Relaxed surfaces of RbMo2O4 (C2/c)

Miller indices refer to the conventional cell with roughly a = 10.0 Å, b = 5.8 Å, c = 14.3 Å, beta = 103.5°. A slab's termination, or an adsorbate's site, needn't be the most stable one. Unless it was free, the lattice is the bulk crystal's, which may come from another functional.

A (001) slab (8 Mo, 16 O and 4 Rb atoms), relaxed in r2SCAN with the first 10 atoms held:
28
Lattice="5.7771 0 0 -2.92 4.9848 0 0 0 29.6122" pbc="T T F"
O 0.595 2.954 12.338
O 3.408 2.98 12.434
O 2.029 0.442 12.706
O 4.878 0.495 12.788
Rb -0.791 3.674 14.753
Rb 1.976 2.088 14.859
O 5.065 0.388 16.824
O 3.539 2.887 16.906
O 2.175 0.376 17.179
O 0.654 2.92 17.274
Rb 0.449 3.533 8.221
O 3.49 1.316 9.918
O 0.562 1.395 9.974
O 2.036 3.824 10.281
O -0.924 3.856 10.394
Mo 2.075 1.92 11.257
Mo -0.911 1.962 11.311
Mo 0.594 4.849 11.413
Mo -2.416 4.879 11.425
Mo 3.837 1.294 18.187
Mo 2.29 3.877 18.2
Mo 0.56 1.119 18.301
Mo -0.985 3.675 18.356
O 2.201 2.065 19.219
O 0.676 4.603 19.331
O -0.674 2.103 19.638
O -2.222 4.59 19.694
Rb 1.228 3.087 21.391
